Relaxed surfaces of Cu3Sn (Cmcm)

Miller indices refer to the conventional cell with roughly a = 5.5 Å, b = 38.2 Å, c = 4.3 Å. A slab's termination, or an adsorbate's site, needn't be the most stable one. Unless it was free, the lattice is the bulk crystal's, which may come from another functional.

A (010) slab (24 Cu and 8 Sn atoms), relaxed in RPBE with the first 16 atoms held:
32
Lattice="4.3821 0 0 0 5.6028 0 0 0 32.4686" pbc="T T F"
Sn 3.287 0 5.783
Cu 3.287 2.801 6.256
Cu 1.096 1.422 6.797
Cu 1.096 4.181 6.797
Cu 3.287 1.341 8.34
Cu 3.287 4.262 8.34
Cu 1.096 0 8.998
Sn 1.096 2.801 9.294
Sn 3.287 0 10.812
Cu 3.287 2.801 11.094
Cu 1.096 1.405 11.77
Cu 1.096 4.198 11.77
Cu 3.287 1.364 13.292
Cu 3.287 4.238 13.292
Cu 1.096 0 14.03
Sn 1.096 2.801 14.19
Sn 3.287 0 15.792
Cu 3.287 2.801 15.963
Cu 1.096 1.493 16.707
Cu 1.096 4.11 16.707
Cu 3.287 1.484 18.229
Cu 3.287 4.119 18.229
Cu 1.096 2.801 18.997
Sn 1.096 0 19.106
Sn 3.287 2.801 20.745
Cu 3.287 0 20.898
Cu 1.096 1.321 21.611
Cu 1.096 4.282 21.611
Cu 3.287 1.387 23.159
Cu 3.287 4.216 23.159
Cu 1.096 2.801 23.681
Sn 1.096 0 24.193

A (010) slab with O added as an adsorbate (48 Cu, 1 O and 16 Sn atoms), relaxed in RPBE with the first 32 atoms held:
65
Lattice="4.3821 5.6028 0 -4.3821 5.6028 0 0 0 32.4686" pbc="T T F"
Sn -1.096 5.603 5.783
Sn 3.287 5.603 5.783
Cu -1.096 2.801 6.256
Cu -1.096 8.404 6.256
Cu 1.096 1.422 6.797
Cu 1.096 4.181 6.797
Cu 1.096 7.024 6.797
Cu 1.096 9.784 6.797
Cu -1.096 4.262 8.34
Cu 3.287 4.262 8.34
Cu -1.096 6.944 8.34
Cu 3.287 6.944 8.34
Cu -3.287 5.603 8.998
Cu 1.096 5.603 8.998
Sn 1.096 2.801 9.294
Sn 1.096 8.404 9.294
Sn -1.096 5.603 10.812
Sn 3.287 5.603 10.812
Cu -1.096 2.801 11.094
Cu -1.096 8.404 11.094
Cu 1.096 1.405 11.77
Cu 1.096 4.198 11.77
Cu 1.096 7.008 11.77
Cu 1.096 9.8 11.77
Cu -1.096 4.238 13.292
Cu 3.287 4.238 13.292
Cu -1.096 6.967 13.292
Cu 3.287 6.967 13.292
Cu -3.287 5.603 14.03
Cu 1.096 5.603 14.03
Sn 1.096 2.801 14.19
Sn 1.096 8.404 14.19
Sn -1.096 5.599 15.786
Sn 3.287 5.607 15.786
Cu -1.096 2.801 15.951
Cu -1.096 8.404 15.95
Cu 1.095 1.48 16.693
Cu 1.095 4.122 16.693
Cu 1.096 7.083 16.693
Cu 1.096 9.725 16.693
Cu -1.096 1.483 18.218
Cu -1.096 4.12 18.218
Cu -1.096 7.083 18.218
Cu -1.096 9.725 18.218
Cu 1.092 2.801 18.968
Cu 1.099 8.404 18.968
Sn -3.287 5.603 19.12
Sn 1.096 5.603 19.12
Sn -1.096 2.801 20.716
Sn -1.096 8.404 20.71
Cu -1.096 5.607 20.909
Cu 3.287 5.598 20.909
Cu -3.31 4.266 21.624
Cu 1.119 4.266 21.624
Cu -3.263 6.939 21.624
Cu 1.072 6.939 21.624
Cu -1.096 4.417 23.113
Cu 3.287 6.788 23.113
Cu -1.096 7.094 23.23
Cu -1.096 9.714 23.23
Cu 0.948 2.801 23.774
Cu 1.243 8.404 23.774
Sn -3.287 5.603 24.229
Sn 1.096 5.603 24.229
O -1.096 2.801 24.264

A (010) slab with O2H added as an adsorbate (48 Cu, 1 H, 2 O and 16 Sn atoms), relaxed in RPBE with the first 32 atoms held:
67
Lattice="4.3821 5.6028 0 -4.3821 5.6028 0 0 0 32.4686" pbc="T T F"
Sn -1.096 5.603 5.783
Sn 3.287 5.603 5.783
Cu -1.096 2.801 6.256
Cu -1.096 8.404 6.256
Cu 1.096 1.422 6.797
Cu 1.096 4.181 6.797
Cu 1.096 7.024 6.797
Cu 1.096 9.784 6.797
Cu -1.096 4.262 8.34
Cu 3.287 4.262 8.34
Cu -1.096 6.944 8.34
Cu 3.287 6.944 8.34
Cu -3.287 5.603 8.998
Cu 1.096 5.603 8.998
Sn 1.096 2.801 9.294
Sn 1.096 8.404 9.294
Sn -1.096 5.603 10.812
Sn 3.287 5.603 10.812
Cu -1.096 2.801 11.094
Cu -1.096 8.404 11.094
Cu 1.096 1.405 11.77
Cu 1.096 4.198 11.77
Cu 1.096 7.008 11.77
Cu 1.096 9.8 11.77
Cu -1.096 4.238 13.292
Cu 3.287 4.238 13.292
Cu -1.096 6.967 13.292
Cu 3.287 6.967 13.292
Cu -3.287 5.603 14.03
Cu 1.096 5.603 14.03
Sn 1.096 2.801 14.19
Sn 1.096 8.404 14.19
Sn -1.102 5.608 15.773
Sn 3.292 5.609 15.773
Cu -1.097 2.81 15.98
Cu -1.095 8.414 15.977
Cu 1.095 1.486 16.672
Cu 1.095 4.149 16.663
Cu 1.095 7.085 16.684
Cu 1.095 9.723 16.689
Cu -1.098 1.472 18.222
Cu -1.107 4.134 18.238
Cu -1.096 7.077 18.218
Cu -1.086 9.739 18.237
Cu 1.093 2.822 18.908
Cu 1.095 8.392 18.966
Sn -3.287 5.627 19.115
Sn 1.092 5.597 19.102
Sn -1.058 2.774 20.731
Sn -1.138 8.375 20.725
Cu -1.095 5.573 20.866
Cu 3.281 5.575 20.859
Cu 1.092 9.781 21.469
Cu 1.093 6.926 21.575
Cu 1.093 4.266 21.661
Cu -3.288 6.9 21.705
Cu 3.276 4.197 23.143
Cu -1.092 6.975 23.131
Cu 3.277 6.964 23.13
Cu -1.093 4.202 23.154
Cu 1.097 8.393 23.66
Cu 1.089 2.823 23.784
Sn -3.29 5.5 24.12
Sn 1.092 5.641 24.183
O 1.024 2.102 26.004
O -3.276 6.228 26.124
H 0.118 2.254 26.34

A (010) slab with O2H added as an adsorbate (48 Cu, 1 H, 2 O and 16 Sn atoms), relaxed in RPBE with the first 32 atoms held:
67
Lattice="4.3821 5.6028 0 -4.3821 5.6028 0 0 0 32.4686" pbc="T T F"
Sn -1.096 5.603 5.783
Sn 3.287 5.603 5.783
Cu -1.096 2.801 6.256
Cu -1.096 8.404 6.256
Cu 1.096 1.422 6.797
Cu 1.096 4.181 6.797
Cu 1.096 7.024 6.797
Cu 1.096 9.784 6.797
Cu -1.096 4.262 8.34
Cu 3.287 4.262 8.34
Cu -1.096 6.944 8.34
Cu 3.287 6.944 8.34
Cu -3.287 5.603 8.998
Cu 1.096 5.603 8.998
Sn 1.096 2.801 9.294
Sn 1.096 8.404 9.294
Sn -1.096 5.603 10.812
Sn 3.287 5.603 10.812
Cu -1.096 2.801 11.094
Cu -1.096 8.404 11.094
Cu 1.096 1.405 11.77
Cu 1.096 4.198 11.77
Cu 1.096 7.008 11.77
Cu 1.096 9.8 11.77
Cu -1.096 4.238 13.292
Cu 3.287 4.238 13.292
Cu -1.096 6.967 13.292
Cu 3.287 6.967 13.292
Cu -3.287 5.603 14.03
Cu 1.096 5.603 14.03
Sn 1.096 2.801 14.19
Sn 1.096 8.404 14.19
Sn -1.094 5.6 15.785
Sn 3.288 5.604 15.784
Cu -1.096 8.405 15.947
Cu -1.094 2.799 15.954
Cu 1.095 1.482 16.691
Cu 1.095 4.119 16.693
Cu 1.099 7.09 16.697
Cu 1.099 9.715 16.697
Cu -1.091 1.478 18.229
Cu -1.09 4.113 18.224
Cu -1.094 7.089 18.206
Cu -1.094 9.728 18.212
Cu 1.101 2.8 18.971
Cu 1.096 8.403 18.994
Sn -3.276 5.592 19.097
Sn 1.097 5.611 19.102
Sn -1.07 2.8 20.711
Sn -1.105 8.401 20.718
Cu -1.084 5.597 20.893
Cu 3.298 5.6 20.876
Cu -3.271 4.213 21.619
Cu 1.11 4.32 21.57
Cu -3.272 6.885 21.563
Cu 1.113 6.994 21.622
Cu 3.304 4.243 23.138
Cu -1.05 4.284 23.106
Cu 3.338 6.903 23.092
Cu -1.076 6.959 23.143
Cu 1.228 2.799 23.589
Cu 0.908 8.41 23.818
Sn -3.266 5.626 24.156
Sn 1.107 5.577 24.156
O -1.513 2.796 24.505
O -0.909 2.919 25.921
H -1.31 2.123 26.323
